Relaxed point defects in Pt5Te4 (P21/c)

Each is one defect in a periodic cell, named by the atoms that it adds and removes. Nearby atoms may have rearranged, and its site needn't be the most stable one. Unless it was free, the lattice is the bulk crystal's, which may come from another functional.

One interstitial Cu atom (CuPt40Te32), relaxed in r2SCAN with the lattice free:
73
Lattice="6.9268 9.8715 -0.0087 -0.0284 19.7626 -0.0098 18.4315 19.7312 11.5121" pbc="T T T"
Pt 2.258 13.17 0.031
Pt 2.254 18.11 0.04
Pt 2.274 3.281 0.056
Pt 2.265 8.229 0.073
Te 3.251 5.158 1.641
Te 5.995 8.079 1.563
Te 3.249 10.106 1.643
Te 5.997 13.006 1.572
Te 3.235 15.039 1.617
Te 5.974 17.952 1.567
Te 3.238 19.979 1.629
Te 5.966 22.902 1.562
Pt 8.045 21.413 1.932
Pt 8.041 26.353 1.938
Pt 8.068 11.518 1.96
Pt 8.051 16.464 1.957
Pt 11.544 23.86 3.716
Pt 11.526 28.812 3.748
Pt 11.518 18.942 3.75
Pt 11.507 33.761 3.751
Te 9.379 22.481 4.03
Te 9.426 12.549 4.083
Te 6.686 15.473 4.149
Te 9.402 17.497 4.08
Te 6.671 20.428 4.142
Te 9.416 27.358 4.059
Te 13.56 35.275 4.146
Te 6.696 10.52 4.154
Pt 10.344 20.626 5.604
Pt 10.418 25.462 5.616
Pt 10.388 15.624 5.671
Pt 12.62 17.316 5.736
Pt 12.667 22.216 5.7
Pt 12.664 27.148 5.723
Pt 10.383 30.442 5.661
Pt 12.645 32.098 5.718
Pt 14.984 18.908 5.785
Pt 14.949 23.861 5.791
Pt 14.925 28.81 5.787
Pt 14.913 33.761 5.762
Te 11.731 14.131 7.319
Te 11.733 23.996 7.304
Te 11.729 28.96 7.311
Te 18.504 29.033 7.3
Te 15.923 21.988 7.383
Te 15.904 26.931 7.382
Te 15.893 31.908 7.357
Te 16.035 36.742 7.384
Pt 13.843 15.57 7.701
Pt 13.759 20.601 7.682
Pt 13.8 25.485 7.702
Pt 13.793 30.451 7.696
Cu 13.804 18.077 8.038
Pt 17.288 23.022 9.518
Pt 17.241 27.968 9.531
Pt 17.27 32.899 9.507
Pt 17.307 37.839 9.532
Te 22.095 34.331 9.823
Te 22.062 39.292 9.828
Te 22.078 44.203 9.837
Te 19.333 26.492 9.924
Te 22.129 29.377 9.855
Te 19.346 31.416 9.899
Te 19.369 36.343 9.899
Te 19.339 41.304 9.892
Pt 23.084 31.284 11.434
Pt 23.067 36.202 11.421
Pt 23.064 41.15 11.417
Pt 23.064 46.083 11.419
Pt 18.422 24.66 11.507
Pt 18.411 29.612 11.493
Pt 18.412 34.554 11.487
Pt 18.41 39.505 11.49
